Relaxed structures from a DFT study of these cases:
- a 2-atom Mo cluster on θ-TaN(0001), with a full layer of NH in the places of the next N
- a single Mo adatom on θ-TaN(0001), with a full layer of NH in the places of the next N
- a 3-atom Mo cluster on θ-TaN(0001), with a full layer of NH in the places of the next N
- a 4-atom Mo cluster on θ-TaN(0001), with a full layer of NH in the places of the next N
- a 5-atom Mo cluster on θ-TaN(0001), with a full layer of NH in the places of the next N
- a 6-atom Mo cluster on θ-TaN(0001), with a full layer of NH in the places of the next N

They can include metastable forms and reference structures, such as a clean host or a free molecule. Learned potentials proposed many of the starting structures, and made any amorphous part.

A slab (H12Mo4N48Ta48), relaxed in PBEsol with the first 36 atoms held:
112
Lattice="10.1499 0 0 -5.0749 8.79 0 0 0 29.4" pbc="T T F"
Ta 0 0 2
Ta 5.075 0 2
Ta 2.537 1.465 2
Ta 7.612 1.465 2
Ta 0 2.93 2
Ta 5.075 2.93 2
Ta -2.538 4.395 2
Ta 2.537 4.395 2
Ta 0 5.86 2
Ta 5.075 5.86 2
Ta -2.538 7.325 2
Ta 2.537 7.325 2
N 3.383 0 3.44
N 8.458 0 3.44
N 0.846 1.465 3.44
N 5.921 1.465 3.44
N -1.692 2.93 3.44
N 3.383 2.93 3.44
N 0.846 4.395 3.44
N 5.921 4.395 3.44
N -1.692 5.86 3.44
N 3.383 5.86 3.44
N -4.229 7.325 3.44
N 0.846 7.325 3.44
Ta 0 0 4.88
Ta 5.075 0 4.88
Ta 2.537 1.465 4.88
Ta 7.612 1.465 4.88
Ta 0 2.93 4.88
Ta 5.075 2.93 4.88
Ta -2.538 4.395 4.88
Ta 2.537 4.395 4.88
Ta 0 5.86 4.88
Ta 5.075 5.86 4.88
Ta -2.538 7.325 4.88
Ta 2.537 7.325 4.88
N 8.458 0.002 6.31
N 0.844 1.468 6.311
N 5.924 1.465 6.311
N -1.691 2.929 6.316
N 3.382 2.932 6.309
N 0.842 4.395 6.317
N 5.92 4.395 6.311
N -1.69 5.861 6.314
N 3.382 5.858 6.309
N -4.226 7.326 6.312
N 0.844 7.321 6.311
N -1.693 8.788 6.31
Ta 2.536 1.466 7.748
Ta 2.536 7.325 7.748
Ta 0.003 0.001 7.753
Ta 5.078 0 7.751
Ta 7.615 1.467 7.765
Ta -0.004 2.931 7.77
Ta 5.075 2.928 7.751
Ta -2.533 4.396 7.752
Ta 2.534 4.395 7.758
Ta -0.003 5.858 7.768
Ta 5.075 5.862 7.751
Ta -2.535 7.324 7.763
N 5.91 4.394 9.135
N 8.464 0.007 9.161
N 0.838 1.475 9.165
N 5.926 1.462 9.165
N 3.397 2.94 9.163
N 8.456 2.927 9.178
N 0.839 4.394 9.191
N 3.395 5.849 9.164
N -1.692 5.867 9.172
N -4.223 7.324 9.164
N 0.838 7.316 9.162
N -1.687 8.785 9.159
Ta 0.018 0.001 10.599
Ta 2.547 1.481 10.588
Ta 5.065 2.914 10.626
Ta 2.53 4.394 10.617
Ta 7.543 4.41 10.57
Ta 5.06 5.873 10.626
Ta 2.546 7.31 10.588
Ta 0.017 8.786 10.595
Ta 7.638 1.426 10.663
Ta -0.001 2.912 10.679
Ta -0.003 5.875 10.671
Ta -2.508 7.368 10.659
N 3.4 0.085 11.839
N 0.903 1.441 11.842
N 3.369 2.934 11.847
N 3.363 5.856 11.848
N 0.903 7.344 11.841
N 3.398 8.708 11.841
N 5.878 4.391 11.896
N 5.903 1.418 11.958
N 0.816 4.393 11.991
N -4.242 7.363 11.969
N 8.711 2.425 12.312
N -1.432 6.381 12.334
H 5.498 0.942 12.777
H 5.513 7.834 12.802
H 3.313 0.146 12.856
H 0.988 1.474 12.86
H 9.142 1.684 12.888
H 3.441 2.932 12.866
H 1.378 4.409 12.857
H 3.407 5.86 12.869
H -0.98 7.132 12.872
H 0.985 7.314 12.859
H 3.309 8.652 12.858
Mo 6.858 3.024 13.01
Mo -1.174 4.392 12.996
Mo -3.273 5.767 12.967
H 6.07 2.971 14.706
Mo 7.419 4.363 14.868

A slab (H12Mo4N48Ta48, net moment 4.4 μB), relaxed in r2SCAN+rVV10 with the first 36 atoms held:
112
Lattice="10.1499 0 0 -5.0749 8.79 0 0 0 29.4" pbc="T T F"
Ta 0 0 2
Ta 5.075 0 2
Ta 2.537 1.465 2
Ta 7.612 1.465 2
Ta 0 2.93 2
Ta 5.075 2.93 2
Ta -2.538 4.395 2
Ta 2.537 4.395 2
Ta 0 5.86 2
Ta 5.075 5.86 2
Ta -2.538 7.325 2
Ta 2.537 7.325 2
N 3.383 0 3.44
N 8.458 0 3.44
N 0.846 1.465 3.44
N 5.921 1.465 3.44
N -1.692 2.93 3.44
N 3.383 2.93 3.44
N 0.846 4.395 3.44
N 5.921 4.395 3.44
N -1.692 5.86 3.44
N 3.383 5.86 3.44
N -4.229 7.325 3.44
N 0.846 7.325 3.44
Ta 0 0 4.88
Ta 5.075 0 4.88
Ta 2.537 1.465 4.88
Ta 7.612 1.465 4.88
Ta 0 2.93 4.88
Ta 5.075 2.93 4.88
Ta -2.538 4.395 4.88
Ta 2.537 4.395 4.88
Ta 0 5.86 4.88
Ta 5.075 5.86 4.88
Ta -2.538 7.325 4.88
Ta 2.537 7.325 4.88
N 8.456 0.001 6.315
N 0.846 1.466 6.313
N 5.922 1.465 6.317
N 3.384 2.929 6.315
N 8.457 2.93 6.316
N 0.844 4.396 6.315
N 5.922 4.394 6.314
N -1.692 5.862 6.319
N 3.382 5.86 6.313
N -4.227 7.325 6.314
N 0.844 7.325 6.316
N -1.691 8.789 6.317
Ta 0 0.002 7.758
Ta 5.077 0 7.774
Ta 2.538 1.464 7.766
Ta 7.614 1.466 7.775
Ta -0.002 2.93 7.764
Ta 5.077 2.927 7.77
Ta -2.537 4.397 7.772
Ta 2.534 4.391 7.765
Ta -0.003 5.862 7.773
Ta 5.074 5.859 7.76
Ta -2.537 7.329 7.777
Ta 2.536 7.324 7.766
N 3.384 0.001 9.193
N 0.847 1.47 9.172
N 5.938 1.461 9.192
N -1.692 2.93 9.19
N 3.381 2.918 9.18
N 0.836 4.388 9.181
N 5.92 4.4 9.175
N -1.7 5.876 9.195
N 3.379 5.856 9.174
N -4.232 7.33 9.179
N 0.853 7.326 9.185
N 3.387 8.787 9.182
Ta 5.086 0.01 10.646
Ta 2.57 1.473 10.646
Ta -0.005 2.944 10.637
Ta 5.084 2.929 10.646
Ta -2.533 4.41 10.645
Ta 2.536 4.389 10.628
Ta 5.068 5.838 10.615
Ta 2.529 7.316 10.639
Ta 5.052 8.759 10.599
Ta 7.616 1.454 10.678
Ta -0.004 5.867 10.65
Ta -2.544 7.322 10.686
N 5.913 1.473 11.898
N 3.395 2.955 11.889
N 0.856 4.405 11.918
N 5.922 4.393 11.884
N -1.682 5.853 11.901
N 3.381 5.856 11.885
N 0.845 7.326 11.899
N 3.337 0.019 12.012
N 0.886 1.496 11.956
N 8.457 2.926 11.974
N -4.241 7.366 12.028
N 8.529 0.08 12.103
H 0.454 0.612 12.369
H 5.251 6.661 12.464
H 3.045 8.029 12.575
H 7.92 3.057 12.835
H -1.1 8.584 12.784
H 5.894 1.468 12.912
H 3.437 3.061 12.9
H 5.881 4.395 12.898
H 1.054 4.624 12.896
H -1.66 5.846 12.915
H 3.344 5.762 12.896
H 0.848 7.29 12.913
Mo -0.042 2.542 13.539
Mo 2.042 0.926 13.708
Mo 9.249 0.584 14.117
Mo -3.996 7.854 14.069

A slab (H12Mo4N48Ta48, net moment 0.5 μB), relaxed in RPBE with the first 36 atoms held:
112
Lattice="10.1499 0 0 -5.0749 8.79 0 0 0 29.4" pbc="T T F"
Ta 0 0 2
Ta 5.075 0 2
Ta 2.537 1.465 2
Ta 7.612 1.465 2
Ta 0 2.93 2
Ta 5.075 2.93 2
Ta -2.538 4.395 2
Ta 2.537 4.395 2
Ta 0 5.86 2
Ta 5.075 5.86 2
Ta -2.538 7.325 2
Ta 2.537 7.325 2
N 3.383 0 3.44
N 8.458 0 3.44
N 0.846 1.465 3.44
N 5.921 1.465 3.44
N -1.692 2.93 3.44
N 3.383 2.93 3.44
N 0.846 4.395 3.44
N 5.921 4.395 3.44
N -1.692 5.86 3.44
N 3.383 5.86 3.44
N -4.229 7.325 3.44
N 0.846 7.325 3.44
Ta 0 0 4.88
Ta 5.075 0 4.88
Ta 2.537 1.465 4.88
Ta 7.612 1.465 4.88
Ta 0 2.93 4.88
Ta 5.075 2.93 4.88
Ta -2.538 4.395 4.88
Ta 2.537 4.395 4.88
Ta 0 5.86 4.88
Ta 5.075 5.86 4.88
Ta -2.538 7.325 4.88
Ta 2.537 7.325 4.88
N 3.383 -0.001 6.339
N 8.457 0.001 6.337
N 0.846 1.465 6.336
N 5.922 1.464 6.339
N -1.692 2.93 6.338
N 3.384 2.929 6.337
N 0.844 4.395 6.336
N 5.922 4.394 6.335
N -1.692 5.861 6.339
N 3.382 5.86 6.335
N -4.228 7.325 6.336
N 0.844 7.326 6.337
Ta 0.001 0.002 7.803
Ta 5.077 0.001 7.817
Ta 2.538 1.464 7.813
Ta 7.615 1.466 7.819
Ta -0.002 2.93 7.811
Ta 5.077 2.927 7.813
Ta -2.537 4.397 7.815
Ta 2.534 4.39 7.808
Ta -0.003 5.862 7.816
Ta 5.074 5.86 7.804
Ta -2.537 7.329 7.82
Ta 2.537 7.325 7.809
N 0.847 1.471 9.244
N 3.38 2.916 9.246
N 0.835 4.386 9.247
N 5.92 4.401 9.24
N 3.379 5.856 9.238
N 0.854 7.326 9.248
N 5.916 7.33 9.244
N 3.388 8.786 9.245
N 3.383 0.002 9.26
N 5.938 1.463 9.256
N -1.689 2.93 9.258
N -1.7 5.877 9.259
Ta 5.087 0.01 10.731
Ta 2.565 1.473 10.744
Ta -0.005 2.945 10.739
Ta 5.086 2.928 10.73
Ta -2.533 4.41 10.73
Ta 2.535 4.388 10.711
Ta 5.067 5.84 10.703
Ta -0.005 5.868 10.732
Ta 2.53 7.316 10.725
Ta 5.053 8.76 10.693
Ta 7.618 1.453 10.767
Ta -2.549 7.324 10.772
N 5.915 1.474 12.004
N 3.398 2.959 11.998
N 0.86 4.415 12.024
N 5.921 4.394 11.99
N -1.682 5.856 12.004
N 3.38 5.854 11.995
N 0.844 7.326 12.004
N 3.362 0.007 12.11
N 0.883 1.482 12.095
N 8.449 2.929 12.08
N 8.532 0.088 12.234
N -4.236 7.375 12.161
H 0.394 0.604 12.491
H 5.239 6.666 12.578
H 3.079 8.005 12.682
H 5.893 1.467 13.022
H 7.95 3.018 12.976
H 3.436 3.073 13.015
H 5.888 4.392 13.009
H 1.039 4.632 13.011
H 3.336 5.746 13.008
H -1.68 5.863 13.022
H 0.842 7.289 13.022
H -1.194 8.524 12.956
Mo -0.045 2.542 13.712
Mo 2.008 0.973 13.851
Mo -4.008 7.87 14.236
Mo 9.239 0.6 14.301

A slab (H12Mo4N48Ta48, net moment 3.4 μB), relaxed in r2SCAN+rVV10 with the first 36 atoms held:
112
Lattice="10.1499 0 0 -5.0749 8.79 0 0 0 29.4" pbc="T T F"
Ta 0 0 2
Ta 5.075 0 2
Ta 2.537 1.465 2
Ta 7.612 1.465 2
Ta 0 2.93 2
Ta 5.075 2.93 2
Ta -2.538 4.395 2
Ta 2.537 4.395 2
Ta 0 5.86 2
Ta 5.075 5.86 2
Ta -2.538 7.325 2
Ta 2.537 7.325 2
N 3.383 0 3.44
N 8.458 0 3.44
N 0.846 1.465 3.44
N 5.921 1.465 3.44
N -1.692 2.93 3.44
N 3.383 2.93 3.44
N 0.846 4.395 3.44
N 5.921 4.395 3.44
N -1.692 5.86 3.44
N 3.383 5.86 3.44
N -4.229 7.325 3.44
N 0.846 7.325 3.44
Ta 0 0 4.88
Ta 5.075 0 4.88
Ta 2.537 1.465 4.88
Ta 7.612 1.465 4.88
Ta 0 2.93 4.88
Ta 5.075 2.93 4.88
Ta -2.538 4.395 4.88
Ta 2.537 4.395 4.88
Ta 0 5.86 4.88
Ta 5.075 5.86 4.88
Ta -2.538 7.325 4.88
Ta 2.537 7.325 4.88
N 3.386 0.002 6.316
N 8.458 0.001 6.32
N 0.843 1.468 6.318
N 5.921 1.465 6.323
N 3.387 2.93 6.316
N 8.457 2.93 6.323
N 0.843 4.394 6.316
N 5.923 4.391 6.322
N -1.693 5.857 6.316
N 3.384 5.861 6.315
N 0.845 7.328 6.318
N 5.919 7.324 6.315
Ta 0.001 0.002 7.765
Ta 5.076 0.004 7.775
Ta 2.537 1.468 7.762
Ta 7.612 1.466 7.772
Ta -0.004 2.931 7.775
Ta 5.078 2.927 7.78
Ta 2.538 4.394 7.756
Ta 7.613 4.39 7.78
Ta -0.003 5.861 7.762
Ta 5.077 5.856 7.766
Ta -2.537 7.324 7.756
Ta 2.535 7.325 7.765
N 3.389 0.01 9.176
N 0.844 1.472 9.186
N 5.928 1.465 9.205
N 3.395 2.927 9.177
N 8.454 2.923 9.205
N 0.834 4.395 9.176
N 5.925 4.388 9.208
N -1.695 5.848 9.177
N 3.386 5.874 9.175
N 0.84 7.33 9.186
N 5.907 7.33 9.175
N 3.388 8.782 9.175
Ta 7.641 1.415 10.639
Ta 2.525 1.479 10.619
Ta 2.542 4.408 10.603
Ta -0.006 5.878 10.619
Ta 5.081 5.85 10.635
Ta -2.552 7.328 10.603
Ta 2.53 7.301 10.64
Ta -5.05 8.785 10.64
Ta 5.029 0.006 10.683
Ta 5.056 2.926 10.692
Ta 0.017 2.973 10.683
Ta -2.525 4.409 10.692
N 3.327 2.972 11.865
N 0.907 4.453 11.86
N 3.388 5.841 11.868
N -1.7 5.93 11.865
N -4.215 7.311 11.868
N -1.773 8.766 11.86
N 0.88 1.474 12.002
N 5.933 4.374 12.017
N 0.82 7.3 12.002
N 3.509 8.572 12.106
N 5.348 1.443 12.367
N -1.386 3.415 12.367
H 1.475 1.388 12.831
H 0.598 6.741 12.831
H 4.489 1.48 12.913
H 3.299 3.072 12.873
H -0.989 4.178 12.913
H 1.002 4.416 12.868
H 5.653 4.858 12.873
H 3.329 5.811 12.88
H -1.773 6.004 12.873
H -4.16 7.347 12.88
H 3.864 7.957 12.881
H -1.788 8.665 12.868
Mo 6.93 2.646 13.043
Mo 6.771 0.153 13.08
Mo 9.169 1.538 13.08
Mo 7.753 1.221 14.93

A slab (H12Mo4N48Ta48), relaxed in RPBE with the first 36 atoms held:
112
Lattice="10.1499 0 0 -5.0749 8.79 0 0 0 29.4" pbc="T T F"
Ta 0 0 2
Ta 5.075 0 2
Ta 2.537 1.465 2
Ta 7.612 1.465 2
Ta 0 2.93 2
Ta 5.075 2.93 2
Ta -2.538 4.395 2
Ta 2.537 4.395 2
Ta 0 5.86 2
Ta 5.075 5.86 2
Ta -2.538 7.325 2
Ta 2.537 7.325 2
N 3.383 0 3.44
N 8.458 0 3.44
N 0.846 1.465 3.44
N 5.921 1.465 3.44
N -1.692 2.93 3.44
N 3.383 2.93 3.44
N 0.846 4.395 3.44
N 5.921 4.395 3.44
N -1.692 5.86 3.44
N 3.383 5.86 3.44
N -4.229 7.325 3.44
N 0.846 7.325 3.44
Ta 0 0 4.88
Ta 5.075 0 4.88
Ta 2.537 1.465 4.88
Ta 7.612 1.465 4.88
Ta 0 2.93 4.88
Ta 5.075 2.93 4.88
Ta -2.538 4.395 4.88
Ta 2.537 4.395 4.88
Ta 0 5.86 4.88
Ta 5.075 5.86 4.88
Ta -2.538 7.325 4.88
Ta 2.537 7.325 4.88
N 3.385 0.001 6.337
N 8.458 0.001 6.342
N 0.843 1.467 6.34
N 5.921 1.465 6.344
N -1.692 2.93 6.344
N 3.386 2.929 6.338
N 0.843 4.394 6.337
N 5.923 4.392 6.343
N -1.693 5.857 6.338
N 3.384 5.861 6.336
N 0.845 7.328 6.339
N 5.919 7.325 6.336
Ta 0 0.002 7.81
Ta 5.076 0.004 7.819
Ta 2.537 1.467 7.806
Ta 7.612 1.466 7.815
Ta -0.004 2.931 7.819
Ta 5.078 2.927 7.824
Ta 2.538 4.394 7.8
Ta 7.613 4.39 7.824
Ta -0.002 5.862 7.806
Ta 5.077 5.856 7.81
Ta -2.537 7.324 7.8
Ta 2.535 7.326 7.81
N 3.391 0.01 9.242
N 3.395 2.925 9.243
N 0.833 4.394 9.242
N -1.694 5.847 9.243
N 3.387 5.875 9.241
N 5.906 7.329 9.241
N 3.386 8.785 9.24
N 0.84 1.472 9.252
N 5.929 1.465 9.263
N 8.454 2.923 9.263
N 5.926 4.386 9.274
N 0.843 7.333 9.252
Ta 7.633 1.429 10.726
Ta 2.523 1.478 10.703
Ta 2.543 4.407 10.682
Ta 5.083 5.846 10.718
Ta -0.004 5.879 10.703
Ta -2.551 7.327 10.683
Ta 2.535 7.31 10.738
Ta -5.061 8.785 10.738
Ta 5.037 0.014 10.782
Ta 5.065 2.917 10.789
Ta 0.006 2.97 10.782
Ta -2.521 4.397 10.789
N 3.323 2.974 11.969
N 0.912 4.455 11.963
N 3.39 5.834 11.971
N -1.7 5.934 11.969
N -4.21 7.306 11.971
N -1.777 8.762 11.963
N 0.885 1.472 12.12
N 5.933 4.373 12.136
N 0.82 7.294 12.121
N 3.525 8.544 12.256
N 5.33 1.438 12.525
N -1.374 3.428 12.525
H 1.484 1.387 12.952
H 3.282 3.074 12.982
H 1.012 4.426 12.976
H 5.651 4.862 12.994
H 3.338 5.802 12.988
H -1.766 6.019 12.981
H 0.594 6.733 12.952
H -4.157 7.335 12.988
H 3.874 7.939 13.049
H -1.802 8.661 12.976
H 4.464 1.477 13.071
H -0.974 4.197 13.071
Mo 6.772 0.141 13.225
Mo 9.179 1.531 13.225
Mo 6.933 2.642 13.183
Mo 7.767 1.196 15.105

A slab (H12Mo5N48Ta48, net moment 1.3 μB), relaxed in PBEsol with the first 36 atoms held:
113
Lattice="10.1499 0 0 -5.0749 8.79 0 0 0 29.4" pbc="T T F"
Ta 0 0 2
Ta 5.075 0 2
Ta 2.537 1.465 2
Ta 7.612 1.465 2
Ta 0 2.93 2
Ta 5.075 2.93 2
Ta -2.538 4.395 2
Ta 2.537 4.395 2
Ta 0 5.86 2
Ta 5.075 5.86 2
Ta -2.538 7.325 2
Ta 2.537 7.325 2
N 3.383 0 3.44
N 8.458 0 3.44
N 0.846 1.465 3.44
N 5.921 1.465 3.44
N -1.692 2.93 3.44
N 3.383 2.93 3.44
N 0.846 4.395 3.44
N 5.921 4.395 3.44
N -1.692 5.86 3.44
N 3.383 5.86 3.44
N -4.229 7.325 3.44
N 0.846 7.325 3.44
Ta 0 0 4.88
Ta 5.075 0 4.88
Ta 2.537 1.465 4.88
Ta 7.612 1.465 4.88
Ta 0 2.93 4.88
Ta 5.075 2.93 4.88
Ta -2.538 4.395 4.88
Ta 2.537 4.395 4.88
Ta 0 5.86 4.88
Ta 5.075 5.86 4.88
Ta -2.538 7.325 4.88
Ta 2.537 7.325 4.88
N 0.845 1.464 6.311
N 5.92 1.464 6.309
N -1.693 2.933 6.311
N 3.382 2.928 6.31
N 0.845 4.395 6.308
N 5.921 4.397 6.313
N -1.693 5.86 6.312
N 3.385 5.862 6.313
N -4.228 7.324 6.312
N 0.848 7.325 6.312
N -1.692 8.789 6.312
N 3.383 8.789 6.31
Ta 2.539 4.395 7.75
Ta 2.534 1.46 7.758
Ta 7.611 1.467 7.753
Ta -0.004 2.931 7.753
Ta 5.072 2.93 7.751
Ta -2.541 4.399 7.764
Ta 0.001 5.861 7.752
Ta 5.078 5.863 7.761
Ta -2.537 7.324 7.761
Ta 2.544 7.326 7.761
Ta -5.074 8.789 7.754
Ta -0.001 8.789 7.754
N 8.457 0.002 9.169
N 0.84 1.458 9.167
N 5.914 1.466 9.159
N 3.376 2.921 9.163
N 8.442 2.941 9.169
N 0.852 4.401 9.155
N 5.91 4.401 9.177
N -1.694 5.866 9.179
N 3.4 5.86 9.175
N -4.22 7.326 9.179
N 0.862 7.328 9.172
N -1.694 8.781 9.174
Ta -0.012 0.029 10.615
Ta 5.084 0.001 10.614
Ta 2.537 1.469 10.63
Ta 7.611 1.482 10.601
Ta -0.007 2.938 10.609
Ta 5.061 2.917 10.604
Ta 2.531 4.383 10.594
Ta 5.066 5.828 10.632
Ta 0.022 5.868 10.601
Ta -2.505 7.319 10.634
Ta 7.602 4.381 10.655
Ta 2.534 7.321 10.651
N 0.839 1.501 11.873
N 5.924 1.459 11.868
N -1.681 2.912 11.86
N 3.375 2.94 11.86
N 0.846 4.389 11.859
N 0.833 7.328 11.867
N 3.348 0.042 12.01
N 5.953 4.404 12.037
N -1.713 5.802 11.997
N 3.415 5.88 12.004
N -4.21 7.437 11.96
N 3.379 8.766 11.958
H -0.769 5.527 12.433
H 5.485 3.556 12.497
H 2.986 5.016 12.477
H 5.726 6.505 12.523
H 4.233 0.034 12.582
H 7.866 0.547 12.613
H 5.918 1.473 12.893
H 0.824 1.65 12.894
H -1.688 2.936 12.884
H 3.338 2.873 12.881
H 0.889 4.321 12.88
H 0.882 7.304 12.89
Mo -2.976 8.125 13.523
Mo 4.709 8.246 13.545
Mo -2.23 6.123 14.016
Mo 3.904 6.314 14.021
Mo 5.933 5.106 14.093

A slab (H12Mo5N48Ta48), relaxed in PBEsol with the first 36 atoms held:
113
Lattice="10.1499 0 0 -5.0749 8.79 0 0 0 29.4" pbc="T T F"
Ta 0 0 2
Ta 5.075 0 2
Ta 2.537 1.465 2
Ta 7.612 1.465 2
Ta 0 2.93 2
Ta 5.075 2.93 2
Ta -2.538 4.395 2
Ta 2.537 4.395 2
Ta 0 5.86 2
Ta 5.075 5.86 2
Ta -2.538 7.325 2
Ta 2.537 7.325 2
N 3.383 0 3.44
N 8.458 0 3.44
N 0.846 1.465 3.44
N 5.921 1.465 3.44
N -1.692 2.93 3.44
N 3.383 2.93 3.44
N 0.846 4.395 3.44
N 5.921 4.395 3.44
N -1.692 5.86 3.44
N 3.383 5.86 3.44
N -4.229 7.325 3.44
N 0.846 7.325 3.44
Ta 0 0 4.88
Ta 5.075 0 4.88
Ta 2.537 1.465 4.88
Ta 7.612 1.465 4.88
Ta 0 2.93 4.88
Ta 5.075 2.93 4.88
Ta -2.538 4.395 4.88
Ta 2.537 4.395 4.88
Ta 0 5.86 4.88
Ta 5.075 5.86 4.88
Ta -2.538 7.325 4.88
Ta 2.537 7.325 4.88
N 8.457 0.002 6.309
N 0.844 1.468 6.31
N 5.923 1.465 6.309
N -1.69 2.932 6.316
N 3.381 2.932 6.31
N 0.845 4.394 6.314
N 5.925 4.395 6.31
N -1.692 5.859 6.314
N 3.382 5.857 6.31
N -4.227 7.324 6.309
N 0.845 7.324 6.308
N -1.694 8.787 6.31
Ta 5.072 0 7.749
Ta 2.539 7.323 7.748
Ta 0 0.001 7.75
Ta 2.535 1.463 7.754
Ta 7.613 1.467 7.759
Ta 0 2.933 7.769
Ta 5.076 2.931 7.75
Ta -2.535 4.397 7.768
Ta 2.536 4.393 7.763
Ta -0.003 5.856 7.75
Ta 5.074 5.857 7.753
Ta -2.539 7.322 7.764
N 0.852 7.338 9.125
N 0.843 1.476 9.165
N 5.921 1.45 9.162
N -1.687 2.937 9.195
N 3.375 2.929 9.163
N 0.857 4.39 9.176
N 5.932 4.397 9.164
N -1.704 5.866 9.176
N 3.38 5.855 9.161
N 5.923 7.319 9.162
N -1.694 8.785 9.164
N 3.37 8.784 9.161
Ta 5.071 0.01 10.623
Ta 10.134 0 10.593
Ta 2.53 1.443 10.602
Ta 7.617 1.476 10.617
Ta 5.079 2.915 10.594
Ta 5.061 5.842 10.597
Ta 0.031 5.909 10.567
Ta 2.551 7.326 10.617
Ta 0.013 2.927 10.671
Ta 2.555 4.349 10.66
Ta -2.545 4.421 10.673
Ta -2.589 7.316 10.664
N 8.455 0.018 11.84
N 0.84 1.416 11.843
N 5.937 1.478 11.845
N 3.439 2.873 11.845
N 5.875 4.359 11.838
N 5.836 7.35 11.842
N 0.876 7.359 11.861
N 3.378 0.005 11.965
N -1.681 2.946 11.98
N 3.401 5.855 11.959
N 1.156 3.982 12.288
N -2.255 5.919 12.31
H 3.21 0.573 12.813
H 3.999 5.981 12.792
H 0.776 1.367 12.863
H 5.898 1.403 12.864
H 8.211 2.516 12.88
H 3.518 2.921 12.863
H 1.532 3.23 12.889
H 5.869 4.276 12.857
H -3.095 5.858 12.899
H 5.841 7.435 12.86
H 3.331 8.734 12.858
Mo -0.676 4.705 12.995
Mo -0.745 7.212 13.049
Mo 1.578 5.897 13.07
H 2.422 6.817 14.451
Mo 0.667 7.328 15.018
Mo -0.321 5.397 15.203

A slab (H12Mo5N48Ta48), relaxed in PBEsol with the first 36 atoms held:
113
Lattice="10.1499 0 0 -5.0749 8.79 0 0 0 29.4" pbc="T T F"
Ta 0 0 2
Ta 5.075 0 2
Ta 2.537 1.465 2
Ta 7.612 1.465 2
Ta 0 2.93 2
Ta 5.075 2.93 2
Ta -2.538 4.395 2
Ta 2.537 4.395 2
Ta 0 5.86 2
Ta 5.075 5.86 2
Ta -2.538 7.325 2
Ta 2.537 7.325 2
N 3.383 0 3.44
N 8.458 0 3.44
N 0.846 1.465 3.44
N 5.921 1.465 3.44
N -1.692 2.93 3.44
N 3.383 2.93 3.44
N 0.846 4.395 3.44
N 5.921 4.395 3.44
N -1.692 5.86 3.44
N 3.383 5.86 3.44
N -4.229 7.325 3.44
N 0.846 7.325 3.44
Ta 0 0 4.88
Ta 5.075 0 4.88
Ta 2.537 1.465 4.88
Ta 7.612 1.465 4.88
Ta 0 2.93 4.88
Ta 5.075 2.93 4.88
Ta -2.538 4.395 4.88
Ta 2.537 4.395 4.88
Ta 0 5.86 4.88
Ta 5.075 5.86 4.88
Ta -2.538 7.325 4.88
Ta 2.537 7.325 4.88
N 3.382 0 6.316
N 8.459 0 6.307
N 0.85 1.466 6.312
N 5.918 1.465 6.311
N -1.692 2.931 6.308
N 3.381 2.927 6.315
N 0.845 4.395 6.31
N 5.92 4.394 6.309
N -1.694 5.863 6.313
N 3.382 5.857 6.309
N -4.225 7.324 6.312
N 0.843 7.326 6.31
Ta 7.615 1.466 7.749
Ta 2.537 7.326 7.746
Ta 0.004 0 7.753
Ta 5.072 0.003 7.752
Ta 2.54 1.462 7.773
Ta 0.001 2.93 7.752
Ta 5.072 2.929 7.758
Ta -2.539 4.398 7.757
Ta 2.534 4.393 7.759
Ta -0.006 5.861 7.754
Ta 5.074 5.859 7.752
Ta -2.535 7.328 7.772
N 0.849 7.324 9.133
N 0.855 1.461 9.169
N 5.937 1.477 9.154
N 3.377 2.921 9.182
N 8.452 2.929 9.158
N 0.84 4.409 9.167
N 5.914 4.383 9.165
N -1.697 5.868 9.173
N 3.368 5.863 9.16
N -4.226 7.327 9.168
N -1.69 8.787 9.197
N 3.392 8.787 9.151
Ta 5.152 0.006 10.592
Ta 10.141 0 10.602
Ta 7.653 1.478 10.603
Ta -0.01 2.942 10.604
Ta 5.066 2.942 10.628
Ta 2.528 4.381 10.617
Ta 7.6 4.409 10.613
Ta 5.057 5.847 10.603
Ta -0.006 5.862 10.629
Ta 2.561 7.317 10.609
Ta 2.507 1.437 10.684
Ta -2.586 7.338 10.679
N 0.779 1.494 11.849
N -1.683 2.955 11.849
N 0.848 4.387 11.847
N 5.915 4.399 11.849
N 3.377 5.831 11.844
N 0.888 7.297 11.855
N 5.837 7.286 11.852
N 6.08 1.625 12.013
N 3.388 2.908 11.984
N -1.7 5.853 11.973
N 3.352 8.786 11.961
N -2.282 8.735 12.344
H 4.054 8.739 12.719
H 6.439 2.259 12.78
H 3.176 3.428 12.849
H 0.785 1.589 12.867
H -1.627 2.903 12.869
H 5.866 4.416 12.87
H 0.818 4.473 12.867
H -1.831 5.325 12.854
H 3.318 5.921 12.862
H 5.838 7.195 12.87
H -3.113 8.77 12.948
Mo 4.318 1.176 13.032
Mo -0.728 7.47 13.047
Mo 1.585 8.648 13.206
H 2.477 8.066 14.688
Mo 0.691 7.373 15.064
Mo 4.744 0.55 15.209
